Relaxed surfaces of MnCu4AlBa4 (P21/m)

Miller indices refer to the conventional cell with roughly a = 15.2 Å, b = 4.3 Å, c = 9.5 Å, beta = 90.0°. A slab's termination, or an adsorbate's site, needn't be the most stable one. Unless it was free, the lattice is the bulk crystal's, which may come from another functional.

A (001) slab (8 Al, 32 Ba, 32 Cu and 8 Mn atoms), relaxed in r2SCAN+rVV10:
80
Lattice="4.3044 0 0 0 30.1694 0 0 0 31.0753" pbc="T T F"
Ba 3.228 1.345 8.059
Ba 3.228 8.791 8.129
Ba 3.228 16.43 8.059
Ba 3.228 23.876 8.129
Ba 1.076 4.989 8.174
Ba 1.076 12.585 8.202
Ba 1.076 20.074 8.174
Ba 1.076 27.67 8.202
Cu 1.076 7.565 10.434
Cu 3.228 11.301 10.428
Cu 1.076 22.649 10.434
Cu 3.228 26.386 10.428
Mn 1.076 0.005 10.454
Cu 3.228 3.809 10.458
Mn 1.076 15.09 10.454
Cu 3.228 18.893 10.458
Cu 1.076 2.594 10.817
Al 3.228 6.322 10.801
Al 1.076 10.059 10.819
Cu 3.228 13.772 10.793
Cu 1.076 17.678 10.817
Al 3.228 21.407 10.801
Al 1.076 25.143 10.819
Cu 3.228 28.857 10.793
Cu 1.076 5.076 11.167
Cu 3.228 8.814 11.177
Cu 1.076 12.563 11.188
Cu 1.076 20.16 11.167
Cu 3.228 23.899 11.177
Cu 1.076 27.648 11.188
Mn 3.228 1.287 11.278
Mn 3.228 16.372 11.278
Ba 3.228 3.835 13.475
Ba 1.076 7.598 13.518
Ba 3.228 11.415 13.457
Ba 3.228 18.92 13.475
Ba 1.076 22.682 13.518
Ba 3.228 26.5 13.457
Ba 1.076 15.066 13.731
Ba 1.076 30.151 13.731
Ba 3.228 1.813 17.344
Ba 3.228 16.898 17.344
Ba 1.076 5.464 17.618
Ba 3.228 9.281 17.557
Ba 1.076 13.044 17.6
Ba 1.076 20.549 17.618
Ba 3.228 24.366 17.557
Ba 1.076 28.129 17.6
Mn 1.076 0.507 19.798
Mn 1.076 15.592 19.798
Cu 3.228 4.316 19.887
Cu 1.076 8.065 19.898
Cu 3.228 11.804 19.908
Cu 3.228 19.401 19.887
Cu 1.076 23.15 19.898
Cu 3.228 26.888 19.908
Cu 1.076 3.107 20.282
Al 3.228 6.821 20.256
Al 1.076 10.557 20.275
Cu 3.228 14.286 20.258
Cu 1.076 18.192 20.282
Al 3.228 21.905 20.256
Al 1.076 25.642 20.275
Cu 3.228 29.37 20.258
Mn 3.228 1.789 20.622
Cu 1.076 5.578 20.648
Cu 3.228 9.314 20.641
Cu 1.076 13.07 20.618
Mn 3.228 16.874 20.622
Cu 1.076 20.663 20.648
Cu 3.228 24.399 20.641
Cu 1.076 28.155 20.618
Ba 3.228 4.294 22.874
Ba 1.076 8.088 22.947
Ba 3.228 11.89 22.901
Ba 3.228 19.378 22.874
Ba 1.076 23.172 22.947
Ba 3.228 26.975 22.901
Ba 1.076 0.449 23.016
Ba 1.076 15.534 23.016
